Relaxed structures from a DFT study of As on Si's site at the extrinsic stacking fault on (111) in Si (Fd-3m)

They can include metastable forms, forms that only their symmetry keeps from distorting, and reference structures, such as a clean host or a free molecule. Many lattices were held, and may come from another functional. Learned potentials proposed many of the starting structures, and made any amorphous part.

A periodic cell with the fault and a point defect at one site (1 As and 239 Si atoms, charge +1), relaxed in r2SCAN:
240
Lattice="11.54 -6.6626 0 0 13.3252 0 0 0 31.4439" pbc="T T T"
Si 5.77 -3.331 2.338
Si 9.617 -3.331 2.338
Si 0 0 2.338
Si 3.847 0 2.338
Si 7.694 0 2.338
Si 1.924 3.332 2.338
Si 5.77 3.331 2.338
Si 9.617 3.331 2.338
Si 0 6.663 2.338
Si 3.847 6.663 2.338
Si 7.693 6.663 2.338
Si 1.924 9.994 2.338
Si 7.694 -4.442 3.121
Si 1.924 -1.11 3.12
Si 5.771 -1.11 3.121
Si 9.617 -1.11 3.121
Si 0 2.221 3.12
Si 3.847 2.221 3.121
Si 7.694 2.221 3.121
Si 1.924 5.552 3.121
Si 5.77 5.552 3.121
Si 9.617 5.552 3.12
Si 0 8.884 3.121
Si 3.847 8.884 3.121
Si 7.693 -4.441 5.476
Si 1.924 -1.11 5.475
Si 5.77 -1.11 5.476
Si 9.617 -1.11 5.476
Si 0 2.221 5.475
Si 3.847 2.221 5.477
Si 7.693 2.221 5.476
Si 1.924 5.553 5.476
Si 5.77 5.552 5.476
Si 9.617 5.552 5.475
Si 0 8.884 5.476
Si 3.847 8.884 5.476
Si 9.618 -5.552 6.258
Si 3.847 -2.221 6.258
Si 7.694 -2.221 6.259
Si 1.923 1.11 6.258
Si 5.77 1.11 6.259
Si 9.617 1.111 6.259
Si 0 4.442 6.258
Si 3.846 4.442 6.259
Si 7.694 4.442 6.258
Si 1.924 7.774 6.259
Si 5.771 7.773 6.259
Si 0 11.105 6.258
Si 9.616 -5.551 8.613
Si 3.847 -2.221 8.613
Si 7.693 -2.221 8.614
Si 1.924 1.111 8.614
Si 5.77 1.11 8.615
Si 9.616 1.11 8.615
Si 0 4.443 8.613
Si 3.847 4.442 8.615
Si 7.693 4.441 8.613
Si 1.924 7.773 8.614
Si 5.77 7.773 8.614
Si 0 11.103 8.614
Si 5.77 -3.331 9.396
Si 9.617 -3.331 9.396
Si 0 0 9.393
Si 3.846 -0.001 9.397
Si 7.693 0 9.397
Si 1.922 3.332 9.396
Si 5.77 3.331 9.396
Si 9.616 3.332 9.397
Si 0 6.663 9.396
Si 3.847 6.663 9.398
Si 7.694 6.662 9.396
Si 1.924 9.995 9.396
Si 5.768 -3.331 11.749
Si 0 0 11.75
Si 5.771 3.332 11.749
Si 0 6.66 11.749
Si 7.688 6.665 11.75
Si 9.611 -3.328 11.75
Si 3.851 0.003 11.751
Si 7.693 0 11.75
Si 1.928 3.334 11.75
Si 9.617 3.325 11.751
Si 3.847 6.662 11.751
Si 1.923 9.987 11.75
Si 7.691 -4.441 12.538
Si 1.924 -1.111 12.527
Si 5.771 -1.112 12.539
Si 9.616 -1.109 12.539
Si 0 2.221 12.526
Si 3.849 2.222 12.538
Si 7.692 2.22 12.539
Si 1.923 5.553 12.54
Si 5.769 5.551 12.539
Si 9.617 5.552 12.527
Si 0 8.88 12.538
Si 3.848 8.882 12.54
Si 7.687 -4.438 14.909
Si 1.975 -1.141 14.898
Si 5.77 -1.113 14.912
Si 9.619 -1.11 14.911
Si 3.854 2.225 14.91
Si 7.691 2.222 14.912
Si 0.001 2.28 14.899
Si 5.771 5.55 14.911
Si 9.566 5.522 14.899
Si 1.922 5.553 14.912
Si 0 8.874 14.91
Si 3.849 8.885 14.912
Si 5.767 -3.33 15.713
Si 9.599 -3.329 15.72
As 0.001 0 15.713
Si 3.859 0.015 15.72
Si 7.693 -0.001 15.711
Si 1.942 3.334 15.72
Si 5.773 3.333 15.713
Si 9.623 3.313 15.72
Si 0 6.658 15.713
Si 3.848 6.662 15.711
Si 7.683 6.677 15.72
Si 1.916 9.976 15.72
Si 5.772 -3.332 18.062
Si 9.617 -3.322 18.068
Si 0.001 0 18.128
Si 3.855 -0.005 18.068
Si 7.694 0 18.061
Si 1.924 3.341 18.068
Si 5.769 3.331 18.063
Si 9.609 3.327 18.068
Si 0 6.665 18.063
Si 3.848 6.663 18.062
Si 7.687 6.658 18.067
Si 1.933 9.989 18.068
Si 9.599 -5.541 18.852
Si 3.851 -2.224 18.856
Si 7.69 -2.218 18.854
Si 1.942 1.121 18.851
Si 5.774 1.113 18.855
Si 9.617 1.106 18.854
Si 0 4.447 18.856
Si 3.851 4.444 18.855
Si 7.69 4.439 18.856
Si 1.924 7.768 18.855
Si 5.767 7.775 18.854
Si 0.001 11.083 18.851
Si 9.619 -5.553 21.229
Si 3.848 -2.221 21.229
Si 7.693 -2.221 21.227
Si 1.922 1.11 21.229
Si 5.771 1.111 21.228
Si 9.616 1.11 21.228
Si 0 4.443 21.229
Si 3.848 4.443 21.228
Si 7.693 4.441 21.229
Si 1.923 7.772 21.228
Si 5.77 7.773 21.227
Si 0 11.106 21.229
Si 5.771 -3.332 22.016
Si 9.617 -3.33 22.014
Si 0.001 0 22.017
Si 3.848 0 22.014
Si 7.693 0 22.015
Si 1.924 3.333 22.014
Si 5.77 3.331 22.016
Si 9.616 3.331 22.014
Si 0 6.664 22.016
Si 3.847 6.664 22.015
Si 7.693 6.662 22.014
Si 1.925 9.993 22.014
Si 5.77 -3.331 24.369
Si 9.617 -3.332 24.368
Si 0 0 24.371
Si 3.846 0.001 24.368
Si 7.693 0 24.368
Si 1.924 3.331 24.368
Si 5.77 3.332 24.369
Si 9.618 3.331 24.368
Si 0 6.662 24.369
Si 3.847 6.663 24.368
Si 7.694 6.663 24.368
Si 1.922 9.994 24.368
Si 5.77 -1.11 25.15
Si 9.617 -1.111 25.15
Si 7.694 2.221 25.15
Si 5.771 5.553 25.15
Si 3.846 8.884 25.15
Si 7.693 -4.442 25.151
Si 1.924 -1.111 25.151
Si 0 2.221 25.151
Si 3.847 2.221 25.151
Si 1.924 5.552 25.15
Si 9.617 5.552 25.151
Si 0 8.883 25.151
Si 7.694 -4.442 27.506
Si 1.924 -1.111 27.506
Si 5.77 -1.11 27.505
Si 9.617 -1.111 27.505
Si 0 2.221 27.506
Si 3.847 2.221 27.506
Si 7.694 2.221 27.505
Si 1.924 5.552 27.505
Si 5.771 5.552 27.505
Si 9.617 5.552 27.506
Si 0 8.883 27.506
Si 3.846 8.883 27.505
Si 9.617 -5.552 28.288
Si 3.847 -2.221 28.288
Si 7.693 -2.221 28.288
Si 1.924 1.11 28.289
Si 5.771 1.111 28.288
Si 9.617 1.11 28.288
Si 0 4.442 28.288
Si 3.847 4.442 28.288
Si 7.694 4.442 28.288
Si 1.924 7.773 28.288
Si 5.77 7.773 28.288
Si 0 11.104 28.288
Si 9.617 -5.552 30.644
Si 3.847 -2.221 30.644
Si 7.694 -2.221 30.643
Si 1.924 1.11 30.644
Si 5.771 1.111 30.643
Si 9.617 1.11 30.643
Si 0.001 4.442 30.644
Si 3.847 4.442 30.644
Si 7.694 4.442 30.644
Si 1.924 7.773 30.643
Si 5.77 7.773 30.643
Si 0 11.104 30.644
Si 5.771 -3.331 31.427
Si 9.617 -3.331 31.426
Si 0 0 31.427
Si 3.848 0 31.427
Si 7.694 0 31.427
Si 1.924 3.331 31.427
Si 5.77 3.331 31.427
Si 9.617 3.331 31.427
Si 0.001 6.663 31.427
Si 3.847 6.663 31.427
Si 7.694 6.663 31.426
Si 1.924 9.994 31.427

A periodic cell with the fault and a point defect at one site (1 As and 239 Si atoms, charge +1), relaxed in r2SCAN:
240
Lattice="11.54 -6.6626 0 0 13.3252 0 0 0 31.4439" pbc="T T T"
Si 5.771 -3.331 2.338
Si 9.617 -3.331 2.338
Si 0 0 2.339
Si 3.847 0 2.338
Si 7.694 0 2.338
Si 1.924 3.331 2.338
Si 5.771 3.331 2.338
Si 9.617 3.331 2.338
Si 0.001 6.662 2.338
Si 3.847 6.663 2.338
Si 7.694 6.662 2.338
Si 1.924 9.994 2.338
Si 7.694 -4.442 3.12
Si 1.924 -1.11 3.121
Si 5.771 -1.11 3.121
Si 9.618 -1.111 3.121
Si 0.001 2.221 3.121
Si 3.847 2.221 3.12
Si 7.694 2.221 3.121
Si 1.924 5.552 3.121
Si 5.771 5.552 3.121
Si 9.617 5.552 3.121
Si 0.001 8.884 3.12
Si 3.847 8.884 3.121
Si 7.694 -4.442 5.475
Si 1.923 -1.111 5.476
Si 5.771 -1.11 5.476
Si 9.618 -1.111 5.477
Si 0 2.221 5.476
Si 3.847 2.221 5.476
Si 7.694 2.221 5.476
Si 1.924 5.552 5.476
Si 5.77 5.552 5.476
Si 9.616 5.551 5.477
Si 0 8.883 5.475
Si 3.847 8.884 5.477
Si 9.617 -5.552 6.258
Si 3.847 -2.219 6.261
Si 7.694 -2.221 6.258
Si 1.924 1.111 6.259
Si 5.77 1.111 6.259
Si 9.618 1.11 6.258
Si 0.002 4.441 6.261
Si 3.847 4.441 6.259
Si 7.692 4.441 6.261
Si 1.924 7.773 6.258
Si 5.771 7.773 6.258
Si 0 11.104 6.258
Si 9.616 -5.552 8.613
Si 3.847 -2.222 8.617
Si 7.694 -2.222 8.613
Si 1.921 1.109 8.615
Si 5.772 1.109 8.615
Si 9.618 1.11 8.613
Si 0 4.442 8.617
Si 3.847 4.444 8.615
Si 7.694 4.442 8.617
Si 1.923 7.774 8.613
Si 5.771 7.774 8.613
Si 0 11.103 8.613
Si 5.771 -3.331 9.398
Si 9.617 -3.332 9.398
Si 3.847 0.003 9.397
Si 7.696 -0.002 9.395
Si 1.926 3.329 9.397
Si 5.767 3.329 9.397
Si 9.617 3.33 9.397
Si 0.001 6.663 9.398
Si 3.847 6.665 9.395
Si 7.693 6.663 9.397
Si 11.538 6.661 9.395
Si 1.923 9.994 9.398
Si 7.697 -0.003 11.747
Si 9.62 3.332 11.75
Si 3.846 6.667 11.747
Si 7.696 6.665 11.75
Si 11.535 6.66 11.747
Si 5.77 9.989 11.75
Si 9.612 -3.33 11.75
Si 3.846 -0.021 11.756
Si 11.536 0.002 11.75
Si 1.905 3.341 11.756
Si 5.788 3.341 11.756
Si 1.922 9.989 11.75
Si 7.693 -4.442 12.543
Si 11.531 -4.447 12.538
Si 5.779 -1.115 12.538
Si 9.618 -1.112 12.542
Si 3.847 2.221 12.48
Si 7.701 2.215 12.538
Si 1.924 5.562 12.538
Si 5.77 5.562 12.538
Si 9.615 5.551 12.542
Si 0 8.883 12.543
Si 3.847 8.885 12.542
Si 1.915 12.21 12.538
Si 11.528 -4.457 14.909
Si 7.693 -4.442 14.915
Si 5.788 -1.114 14.908
Si 9.62 -1.113 14.914
As 3.847 2.22 14.921
Si 7.705 2.206 14.908
Si 9.613 5.55 14.914
Si 1.93 5.569 14.908
Si 5.763 5.569 14.908
Si 0 8.883 14.915
Si 3.846 8.887 14.914
Si 1.905 12.211 14.909
Si 9.615 -3.33 15.714
Si 3.847 -0.064 15.732
Si 7.7 -0.005 15.718
Si 11.537 -0.001 15.714
Si 9.617 3.333 15.714
Si 1.868 3.362 15.732
Si 5.824 3.362 15.732
Si 3.846 6.671 15.718
Si 7.696 6.662 15.714
Si 11.532 6.658 15.718
Si 1.924 9.991 15.714
Si 5.768 9.991 15.714
Si 5.772 -3.331 18.063
Si 9.616 -3.334 18.063
Si 3.847 0.006 18.081
Si 7.699 -0.003 18.066
Si 1.929 3.328 18.081
Si 5.764 3.328 18.081
Si 9.617 3.329 18.063
Si 0.002 6.664 18.063
Si 3.847 6.668 18.066
Si 7.691 6.664 18.063
Si 11.535 6.659 18.066
Si 1.921 9.994 18.063
Si 11.536 -2.219 18.849
Si 7.697 4.444 18.849
Si 3.846 11.099 18.849
Si 7.694 -2.223 18.854
Si 1.915 1.105 18.857
Si 5.778 1.105 18.857
Si 9.619 1.11 18.854
Si 11.539 4.44 18.854
Si 3.847 4.45 18.858
Si 1.923 7.774 18.854
Si 5.771 7.775 18.854
Si 9.615 7.772 18.854
Si 9.616 -5.553 21.227
Si 3.847 -2.22 21.225
Si 7.694 -2.222 21.227
Si 1.923 1.11 21.231
Si 5.771 1.11 21.231
Si 9.617 1.109 21.227
Si 0.001 4.44 21.225
Si 3.847 4.442 21.231
Si 7.692 4.44 21.225
Si 1.923 7.773 21.227
Si 5.77 7.773 21.227
Si -0.001 11.103 21.227
Si 5.77 -3.331 22.013
Si 9.618 -3.332 22.013
Si 3.847 -0.001 22.015
Si 7.695 -0.001 22.015
Si 1.923 3.331 22.016
Si 5.771 3.331 22.015
Si 9.616 3.33 22.013
Si 0.001 6.662 22.013
Si 3.847 6.664 22.015
Si 7.693 6.662 22.013
Si 11.539 6.661 22.015
Si 1.924 9.994 22.013
Si 5.77 -3.331 24.367
Si 9.617 -3.332 24.367
Si 0 -0.001 24.368
Si 3.847 -0.001 24.369
Si 7.694 -0.001 24.368
Si 1.923 3.331 24.369
Si 5.77 3.331 24.369
Si 9.616 3.331 24.367
Si 0 6.661 24.367
Si 3.847 6.662 24.368
Si 7.693 6.661 24.367
Si 1.924 9.994 24.367
Si 7.694 -4.442 25.148
Si 0 8.883 25.149
Si 1.923 -1.111 25.15
Si 5.771 -1.111 25.15
Si 9.617 -1.111 25.15
Si 0 2.22 25.15
Si 3.847 2.22 25.15
Si 7.694 2.22 25.15
Si 1.924 5.552 25.151
Si 5.77 5.552 25.15
Si 9.617 5.552 25.15
Si 3.847 8.883 25.15
Si 7.694 -4.442 27.504
Si 1.924 -1.111 27.505
Si 5.77 -1.111 27.505
Si 9.617 -1.111 27.505
Si 0 2.221 27.505
Si 3.847 2.221 27.506
Si 7.694 2.22 27.505
Si 1.924 5.552 27.506
Si 5.77 5.552 27.505
Si 9.617 5.552 27.505
Si 0 8.883 27.504
Si 3.847 8.883 27.505
Si 9.617 -5.552 28.288
Si 3.847 -2.221 28.288
Si 7.694 -2.221 28.288
Si 1.924 1.11 28.288
Si 5.771 1.11 28.288
Si 9.617 1.11 28.288
Si 0.001 4.442 28.288
Si 3.847 4.442 28.288
Si 7.694 4.441 28.288
Si 1.924 7.773 28.288
Si 5.771 7.773 28.288
Si 0.001 11.104 28.288
Si 9.617 -5.552 30.643
Si 3.847 -2.221 30.643
Si 7.694 -2.221 30.643
Si 1.924 1.11 30.644
Si 5.771 1.11 30.643
Si 9.618 1.11 30.643
Si 0.001 4.442 30.643
Si 3.847 4.442 30.644
Si 7.694 4.442 30.643
Si 1.924 7.773 30.643
Si 5.771 7.773 30.643
Si 0.001 11.104 30.643
Si 5.771 -3.331 31.427
Si 9.618 -3.331 31.427
Si 0.001 0 31.427
Si 3.848 0 31.426
Si 7.694 0 31.427
Si 1.924 3.331 31.427
Si 5.771 3.331 31.427
Si 9.617 3.331 31.426
Si 0.001 6.663 31.427
Si 3.848 6.663 31.427
Si 7.694 6.662 31.426
Si 1.924 9.994 31.427

A periodic cell with the fault and a point defect at one site (1 As and 239 Si atoms, charge +1), relaxed in r2SCAN:
240
Lattice="11.54 -6.6626 0 0 13.3252 0 0 0 31.4439" pbc="T T T"
Si 5.77 -3.332 2.336
Si 9.616 -3.332 2.336
Si 3.846 -0.001 2.336
Si 7.694 -0.001 2.337
Si 1.923 3.331 2.336
Si 5.77 3.331 2.336
Si 9.616 3.331 2.336
Si 0 6.662 2.336
Si 3.846 6.663 2.337
Si 7.693 6.662 2.336
Si 1.923 9.993 2.336
Si -0.001 13.324 2.338
Si 7.693 -4.442 3.119
Si 1.923 -1.111 3.119
Si 5.77 -1.111 3.119
Si 9.618 -1.112 3.12
Si 0 2.221 3.119
Si 3.847 2.22 3.118
Si 7.693 2.22 3.119
Si 1.923 5.552 3.119
Si 5.77 5.552 3.119
Si 9.615 5.551 3.12
Si 0 8.883 3.119
Si 3.846 8.885 3.12
Si 7.693 -4.442 5.474
Si 11.539 -4.442 5.474
Si 5.771 -1.112 5.474
Si 9.618 -1.111 5.476
Si 3.847 2.221 5.473
Si 7.695 2.22 5.474
Si 1.923 5.553 5.474
Si 5.77 5.553 5.474
Si 9.616 5.551 5.476
Si 0 8.883 5.474
Si 3.847 8.884 5.476
Si 1.922 12.213 5.474
Si 9.616 -5.553 6.258
Si 3.847 -2.218 6.26
Si 7.694 -2.222 6.258
Si 1.923 1.11 6.253
Si 5.771 1.11 6.253
Si 9.618 1.11 6.258
Si 0.002 4.44 6.26
Si 3.847 4.442 6.253
Si 7.691 4.44 6.26
Si 1.923 7.774 6.258
Si 5.77 7.774 6.258
Si -0.001 11.103 6.258
Si 7.695 -2.223 8.612
Si 11.536 -2.219 8.617
Si 1.916 1.106 8.609
Si 5.778 1.106 8.609
Si 9.619 1.11 8.612
Si 7.698 4.444 8.617
Si 3.847 4.451 8.608
Si 1.923 7.774 8.613
Si 5.771 7.775 8.612
Si 9.615 7.773 8.612
Si -0.001 11.102 8.612
Si 3.847 11.099 8.617
Si 5.772 -3.331 9.4
Si 9.616 -3.334 9.4
Si 3.847 0.007 9.382
Si 7.699 -0.003 9.397
Si 1.93 3.328 9.382
Si 5.765 3.328 9.382
Si 9.617 3.329 9.4
Si 0.002 6.664 9.4
Si 3.847 6.669 9.397
Si 7.692 6.664 9.4
Si 11.535 6.659 9.397
Si 1.922 9.994 9.4
Si 3.847 -0.063 11.735
Si 7.701 -0.005 11.748
Si 1.869 3.362 11.735
Si 5.824 3.362 11.734
Si 3.847 6.671 11.748
Si 11.533 6.658 11.748
Si 9.615 -3.33 11.752
Si 11.538 -0.001 11.752
Si 9.618 3.333 11.752
Si 7.696 6.662 11.752
Si 1.924 9.991 11.752
Si 5.768 9.991 11.752
As 3.847 2.22 12.547
Si 11.528 -4.456 12.557
Si 7.693 -4.442 12.551
Si 5.789 -1.114 12.557
Si 9.62 -1.113 12.552
Si 7.705 2.206 12.558
Si 1.93 5.569 12.558
Si 5.764 5.569 12.558
Si 9.614 5.55 12.552
Si 0 8.883 12.551
Si 3.847 8.887 12.552
Si 1.905 12.211 12.557
Si 7.694 -4.442 14.923
Si 11.532 -4.447 14.928
Si 5.779 -1.116 14.928
Si 9.619 -1.112 14.924
Si 7.702 2.215 14.928
Si 1.924 5.561 14.928
Si 5.77 5.561 14.928
Si 9.615 5.551 14.924
Si 0 8.883 14.924
Si 3.847 8.885 14.924
Si 1.915 12.21 14.928
Si 3.847 2.221 14.989
Si 9.613 -3.33 15.716
Si 3.847 -0.022 15.71
Si 7.698 -0.003 15.719
Si 11.537 0.002 15.716
Si 1.905 3.341 15.711
Si 5.788 3.341 15.711
Si 9.621 3.332 15.716
Si 3.847 6.667 15.719
Si 7.697 6.665 15.716
Si 11.536 6.66 15.719
Si 1.923 9.989 15.716
Si 5.771 9.989 15.716
Si 5.771 -3.332 18.066
Si 9.617 -3.333 18.066
Si 3.847 0.002 18.067
Si 7.695 -0.002 18.068
Si 1.926 3.329 18.067
Si 5.768 3.329 18.067
Si 9.617 3.33 18.066
Si 0.001 6.663 18.066
Si 3.847 6.665 18.068
Si 7.693 6.663 18.066
Si 11.538 6.661 18.068
Si 1.922 9.994 18.066
Si 3.847 -2.222 18.85
Si 0 4.441 18.85
Si 7.694 4.441 18.85
Si 7.694 -2.222 18.854
Si 1.921 1.108 18.852
Si 5.772 1.109 18.852
Si 9.617 1.11 18.854
Si 3.847 4.443 18.852
Si 1.923 7.773 18.854
Si 5.77 7.773 18.854
Si 9.616 7.772 18.854
Si -0.001 11.103 18.854
Si 9.616 -5.553 21.227
Si 3.846 -2.22 21.225
Si 7.693 -2.222 21.227
Si 1.923 1.11 21.226
Si 5.769 1.11 21.226
Si 9.617 1.109 21.227
Si 0.001 4.44 21.225
Si 3.846 4.441 21.226
Si 7.692 4.441 21.225
Si 1.923 7.773 21.227
Si 5.77 7.773 21.227
Si -0.001 11.103 21.227
Si 5.77 -3.331 22.013
Si 9.617 -3.332 22.013
Si 0 -0.001 22.013
Si 3.847 0 22.013
Si 7.693 -0.001 22.013
Si 1.924 3.331 22.013
Si 5.77 3.331 22.013
Si 9.616 3.331 22.013
Si 0 6.661 22.013
Si 3.847 6.662 22.013
Si 7.693 6.662 22.013
Si 1.923 9.994 22.013
Si 5.769 -3.332 24.366
Si 9.617 -3.332 24.366
Si 0 -0.001 24.366
Si 3.846 -0.001 24.367
Si 7.693 -0.001 24.366
Si 1.923 3.331 24.367
Si 5.77 3.331 24.366
Si 9.616 3.331 24.366
Si 0 6.661 24.366
Si 3.846 6.662 24.366
Si 7.693 6.661 24.366
Si 1.923 9.994 24.366
Si 7.693 -4.442 25.148
Si 1.923 -1.111 25.149
Si 5.77 -1.111 25.149
Si 9.616 -1.111 25.148
Si 0 2.22 25.149
Si 3.847 2.22 25.149
Si 7.693 2.22 25.149
Si 1.923 5.552 25.149
Si 5.77 5.552 25.149
Si 9.616 5.552 25.149
Si 0 8.883 25.148
Si 3.846 8.883 25.149
Si 7.693 -4.442 27.503
Si 1.923 -1.111 27.504
Si 5.77 -1.111 27.504
Si 9.616 -1.111 27.504
Si 0 2.22 27.504
Si 3.846 2.22 27.504
Si 7.693 2.22 27.504
Si 1.923 5.551 27.504
Si 5.77 5.551 27.504
Si 9.616 5.552 27.504
Si 0 8.883 27.503
Si 3.846 8.883 27.504
Si 9.617 -5.553 28.286
Si 3.846 -2.221 28.286
Si 7.693 -2.221 28.286
Si 1.923 1.11 28.287
Si 5.77 1.11 28.287
Si 9.616 1.11 28.286
Si 0 4.441 28.286
Si 3.846 4.441 28.287
Si 7.693 4.441 28.286
Si 1.923 7.772 28.286
Si 5.77 7.772 28.286
Si 0 11.104 28.286
Si 9.616 -5.553 30.642
Si 3.846 -2.222 30.641
Si 7.693 -2.222 30.642
Si 1.923 1.11 30.642
Si 5.77 1.11 30.642
Si 9.616 1.11 30.642
Si 0 4.441 30.641
Si 3.846 4.441 30.642
Si 7.693 4.441 30.641
Si 1.923 7.772 30.642
Si 5.77 7.772 30.642
Si 0 11.104 30.642
Si 5.77 -3.332 31.425
Si 9.617 -3.332 31.425
Si -0.001 -0.001 31.426
Si 3.847 -0.001 31.425
Si 7.694 -0.001 31.426
Si 1.923 3.331 31.425
Si 5.77 3.331 31.425
Si 9.616 3.331 31.425
Si 0 6.662 31.425
Si 3.846 6.663 31.426
Si 7.693 6.662 31.425
Si 1.923 9.993 31.425

A periodic cell with the fault and a point defect at one site (1 As and 239 Si atoms, charge +1), relaxed in r2SCAN:
240
Lattice="11.54 -6.6626 0 0 13.3252 0 0 0 31.4439" pbc="T T T"
Si 5.771 -3.332 2.337
Si 9.617 -3.332 2.335
Si 0 -0.001 2.335
Si 3.847 -0.001 2.336
Si 7.693 -0.001 2.335
Si 1.924 3.331 2.336
Si 5.77 3.33 2.337
Si 9.617 3.33 2.336
Si 0 6.663 2.337
Si 3.847 6.662 2.335
Si 7.693 6.662 2.336
Si 1.924 9.993 2.336
Si 7.695 -4.443 3.12
Si 1.924 -1.111 3.117
Si 5.771 -1.111 3.118
Si 9.617 -1.111 3.118
Si 0 2.22 3.117
Si 3.846 2.22 3.12
Si 7.693 2.22 3.118
Si 1.924 5.552 3.118
Si 5.77 5.552 3.118
Si 9.617 5.551 3.117
Si 0 8.884 3.12
Si 3.847 8.883 3.118
Si 7.693 -4.442 5.476
Si 1.926 -1.113 5.473
Si 5.771 -1.111 5.473
Si 9.617 -1.111 5.473
Si 0 2.222 5.473
Si 3.848 2.221 5.476
Si 7.694 2.219 5.473
Si 9.615 5.55 5.473
Si 1.924 5.552 5.473
Si 5.77 5.552 5.473
Si 0.001 8.881 5.476
Si 3.847 8.882 5.473
Si 9.62 -5.555 6.254
Si 3.849 -2.223 6.256
Si 7.694 -2.221 6.258
Si 1.921 1.108 6.254
Si 5.771 1.109 6.258
Si 9.616 1.109 6.258
Si 0.001 4.443 6.256
Si 3.847 4.442 6.258
Si 7.692 4.44 6.256
Si 1.925 7.772 6.258
Si 5.77 7.772 6.258
Si 0.001 11.107 6.254
Si 9.598 -5.542 8.614
Si 3.851 -2.224 8.61
Si 7.69 -2.219 8.612
Si 1.942 1.12 8.614
Si 5.775 1.111 8.612
Si 9.617 1.105 8.612
Si 0 4.446 8.61
Si 3.851 4.444 8.612
Si 7.69 4.439 8.61
Si 1.924 7.768 8.612
Si 5.766 7.774 8.612
Si 0 11.082 8.614
Si 0.001 -0.001 9.332
Si 5.772 -3.333 9.401
Si 9.617 -3.323 9.395
Si 3.855 -0.005 9.395
Si 7.694 -0.001 9.403
Si 1.924 3.34 9.395
Si 5.769 3.33 9.401
Si 9.609 3.326 9.395
Si 0.001 6.663 9.401
Si 3.847 6.662 9.403
Si 7.686 6.657 9.396
Si 1.932 9.989 9.395
Si 9.598 -3.329 11.746
Si 3.858 0.014 11.746
Si 1.942 3.333 11.746
Si 9.624 3.313 11.746
Si 7.682 6.676 11.746
Si 1.916 9.976 11.746
Si 5.766 -3.33 11.752
As 0 -0.001 11.752
Si 7.693 -0.001 11.755
Si 5.774 3.333 11.752
Si 0 6.658 11.753
Si 3.847 6.662 11.755
Si 7.686 -4.438 12.555
Si 1.975 -1.141 12.568
Si 5.77 -1.113 12.553
Si 9.619 -1.11 12.553
Si 3.854 2.224 12.555
Si 7.692 2.222 12.553
Si 0 2.28 12.568
Si 5.771 5.549 12.553
Si 9.565 5.522 12.568
Si 1.921 5.553 12.554
Si 0 8.874 12.556
Si 3.849 8.884 12.553
Si 7.691 -4.441 14.927
Si 1.924 -1.111 14.94
Si 5.771 -1.111 14.926
Si 9.617 -1.11 14.926
Si 0 2.221 14.94
Si 3.85 2.222 14.927
Si 7.692 2.22 14.926
Si 1.923 5.553 14.926
Si 5.769 5.551 14.926
Si 9.616 5.551 14.94
Si 0 8.88 14.927
Si 3.848 8.882 14.926
Si 5.768 -3.331 15.716
Si 9.611 -3.329 15.715
Si 0 -0.001 15.715
Si 3.852 0.003 15.715
Si 7.693 0 15.714
Si 1.929 3.334 15.715
Si 5.772 3.332 15.716
Si 9.617 3.324 15.715
Si 0 6.66 15.716
Si 3.846 6.662 15.714
Si 7.687 6.665 15.715
Si 1.923 9.987 15.715
Si 5.77 -3.331 18.066
Si 9.617 -3.331 18.067
Si 0 0 18.07
Si 3.847 -0.001 18.067
Si 7.693 0 18.065
Si 1.923 3.331 18.067
Si 5.77 3.331 18.066
Si 9.616 3.331 18.067
Si 0 6.662 18.067
Si 3.847 6.662 18.065
Si 7.693 6.662 18.067
Si 1.924 9.994 18.067
Si 9.615 -5.552 18.852
Si 3.847 -2.221 18.853
Si 7.693 -2.221 18.852
Si 1.924 1.111 18.852
Si 5.77 1.11 18.852
Si 9.616 1.11 18.852
Si 0 4.442 18.853
Si 3.847 4.442 18.852
Si 7.693 4.441 18.853
Si 1.923 7.772 18.852
Si 5.769 7.773 18.852
Si 0 11.103 18.852
Si 9.617 -5.553 21.226
Si 3.846 -2.221 21.226
Si 7.693 -2.221 21.226
Si 1.923 1.11 21.226
Si 5.77 1.11 21.226
Si 9.616 1.111 21.226
Si 0 4.442 21.226
Si 3.846 4.442 21.226
Si 7.693 4.442 21.226
Si 1.923 7.773 21.226
Si 5.77 7.773 21.226
Si 0 11.104 21.226
Si 5.77 -3.331 22.012
Si 9.617 -3.331 22.013
Si 0 0 22.013
Si 3.847 0 22.013
Si 7.693 0 22.012
Si 1.923 3.331 22.013
Si 5.77 3.331 22.012
Si 9.617 3.331 22.013
Si 0 6.663 22.012
Si 3.847 6.663 22.012
Si 7.693 6.663 22.013
Si 1.923 9.994 22.013
Si 5.77 -3.332 24.366
Si 9.616 -3.332 24.366
Si 0 0 24.367
Si 3.846 0 24.366
Si 7.693 0 24.366
Si 1.923 3.331 24.366
Si 5.77 3.331 24.366
Si 9.616 3.331 24.366
Si 0 6.662 24.366
Si 3.846 6.662 24.366
Si 7.693 6.662 24.366
Si 1.923 9.994 24.366
Si 7.693 -4.442 25.148
Si 1.923 -1.111 25.148
Si 5.77 -1.111 25.148
Si 9.617 -1.111 25.148
Si 0 2.221 25.148
Si 3.847 2.221 25.148
Si 7.693 2.221 25.148
Si 1.923 5.552 25.148
Si 5.77 5.552 25.148
Si 9.616 5.552 25.148
Si 0 8.883 25.148
Si 3.847 8.883 25.148
Si 7.693 -4.442 27.503
Si 1.923 -1.111 27.504
Si 5.77 -1.111 27.503
Si 9.617 -1.111 27.503
Si 0 2.221 27.504
Si 3.846 2.22 27.503
Si 7.693 2.22 27.503
Si 1.923 5.552 27.503
Si 5.77 5.552 27.503
Si 9.616 5.552 27.504
Si 0 8.883 27.503
Si 3.847 8.883 27.503
Si 9.617 -5.553 28.286
Si 3.847 -2.221 28.286
Si 7.693 -2.221 28.286
Si 1.923 1.11 28.286
Si 5.77 1.11 28.286
Si 9.617 1.11 28.286
Si 0 4.442 28.287
Si 3.847 4.441 28.286
Si 7.693 4.441 28.286
Si 1.923 7.773 28.286
Si 5.77 7.773 28.286
Si 0 11.104 28.286
Si 9.617 -5.553 30.641
Si 3.847 -2.222 30.642
Si 7.693 -2.221 30.641
Si 1.923 1.11 30.641
Si 5.77 1.11 30.641
Si 9.617 1.11 30.641
Si 0 4.442 30.642
Si 3.847 4.441 30.641
Si 7.693 4.441 30.642
Si 1.923 7.773 30.641
Si 5.77 7.772 30.641
Si 0 11.104 30.641
Si 5.771 -3.332 31.425
Si 9.617 -3.332 31.424
Si 0 -0.001 31.424
Si 3.847 0 31.424
Si 7.693 0 31.424
Si 1.924 3.331 31.424
Si 5.769 3.33 31.425
Si 9.617 3.331 31.424
Si 0 6.663 31.425
Si 3.847 6.662 31.424
Si 7.694 6.662 31.424
Si 1.923 9.993 31.424
